Relaxed point defects in Ag17In9 (Cm)

Each is one defect in a periodic cell, named by the atoms that it adds and removes. Nearby atoms may have rearranged, and its site needn't be the most stable one. Unless it was free, the lattice is the bulk crystal's, which may come from another functional.

One interstitial C atom (Ag68CIn36), relaxed in r2SCAN with the lattice free:
105
Lattice="0.0258 -14.0867 -0.0131 -7.0043 7.0469 -9.9988 7.1782 7.0211 -10.0484" pbc="T T T"
Ag 0.628 11.659 -18.523
Ag 0.273 2.621 -18.276
In 0.092 8.99 -17.487
Ag 0.175 -0.01 -17.166
In 0.239 5.295 -17.176
Ag 2.568 4.306 -15.816
Ag -2.06 9.635 -15.686
Ag 2.234 9.503 -15.608
Ag 0.161 -2.545 -15.414
Ag 0.144 2.455 -15.359
Ag -1.695 4.79 -15.143
Ag 0.026 7.428 -15.086
Ag -1.367 -0.081 -14.718
Ag 1.515 -0.074 -14.591
In 2.651 7.066 -14.008
In -2.613 7.283 -14.001
Ag 2.667 -2.53 -13.663
Ag 2.726 2.324 -13.708
In -2.448 2.434 -13.686
C 2.661 4.9 -13.555
In 4.601 9.451 -13.601
Ag -4.422 -4.533 -13.532
In -2.317 -2.588 -13.543
In 0.385 -4.397 -13.229
In 0.526 4.358 -13.228
Ag 0.152 1.491 -12.569
Ag 0.2 -1.521 -12.472
Ag -2.094 5.05 -12.152
Ag -0.005 7.088 -12.161
Ag 4.973 -2.049 -12.104
Ag -2.222 -0.042 -11.965
Ag 4.929 7.028 -11.978
Ag 2.642 -0.047 -11.846
Ag -4.423 7.036 -11.819
Ag -2.31 -4.933 -11.683
Ag 4.778 1.979 -11.731
Ag -4.476 1.708 -11.639
Ag 2.621 -5.477 -11.486
Ag -4.38 -1.968 -11.493
Ag 2.637 5.424 -11.28
In 2.402 -2.619 -10.692
In -4.668 4.472 -10.663
In 2.05 2.42 -10.557
In -1.88 2.476 -10.463
In -5.024 -4.665 -10.443
In 5.255 -4.574 -10.434
Ag 0.131 -4.55 -10.311
In -1.716 -2.37 -10.254
Ag 0.023 4.599 -10.294
In 5.354 4.619 -10.332
Ag 7.113 -6.937 -10.024
Ag 0.052 0.09 -10.021
In 5.368 -0.159 -9.901
In -1.828 6.921 -9.91
In -5.563 -0.023 -9.622
In 1.332 -7.051 -9.441
Ag 4.235 -7.037 -9.222
Ag -2.717 0.065 -9.121
Ag -4.477 -7.22 -8.901
Ag 2.633 -0.23 -8.923
Ag 4.486 2.344 -8.769
Ag -2.555 -4.664 -8.674
Ag 2.634 -4.54 -8.552
Ag -4.474 -2.516 -8.596
Ag -4.459 2.48 -8.616
Ag 2.541 4.455 -8.554
Ag 4.761 -2.586 -8.399
Ag 0.57 -2.42 -8.429
Ag -2.378 4.466 -8.414
Ag 0.134 2.563 -8.316
In 0.028 -5.109 -7.389
In 0.14 -8.898 -7.128
In 4.971 -8.916 -7.115
Ag 0.081 0.007 -7.125
Ag -2.197 -7.079 -6.979
In -2.128 -1.86 -7
Ag 4.861 -0.012 -6.992
In 4.82 -5.224 -6.893
Ag -4.579 -0.007 -6.86
Ag 2.549 -7.112 -6.801
In 2.448 1.701 -6.762
In -2.295 1.871 -6.811
In -4.604 -5.374 -6.702
In -4.479 -8.897 -6.552
In 2.675 -1.913 -6.527
Ag 2.507 -9.713 -5.642
Ag -2.067 -4.503 -5.591
Ag 2.178 -4.626 -5.52
Ag 0.107 -2.492 -5.361
Ag -1.935 -9.457 -5.258
Ag 0.086 2.493 -5.334
Ag -0.005 -6.823 -5.058
Ag -1.412 -0.04 -4.664
Ag 1.487 -0.002 -4.563
In -2.673 -6.936 -3.99
In 2.583 -7.223 -3.908
Ag 2.565 -2.527 -3.618
In -2.352 -2.613 -3.417
In 0.397 -9.627 -3.325
In 0.212 -4.436 -3.278
Ag 0.078 1.519 -2.525
Ag 0.143 -1.486 -2.438
Ag -0.031 -7.043 -2.156
Ag 0.002 -9.471 -0.292
Ag 0.051 -4.585 -0.332
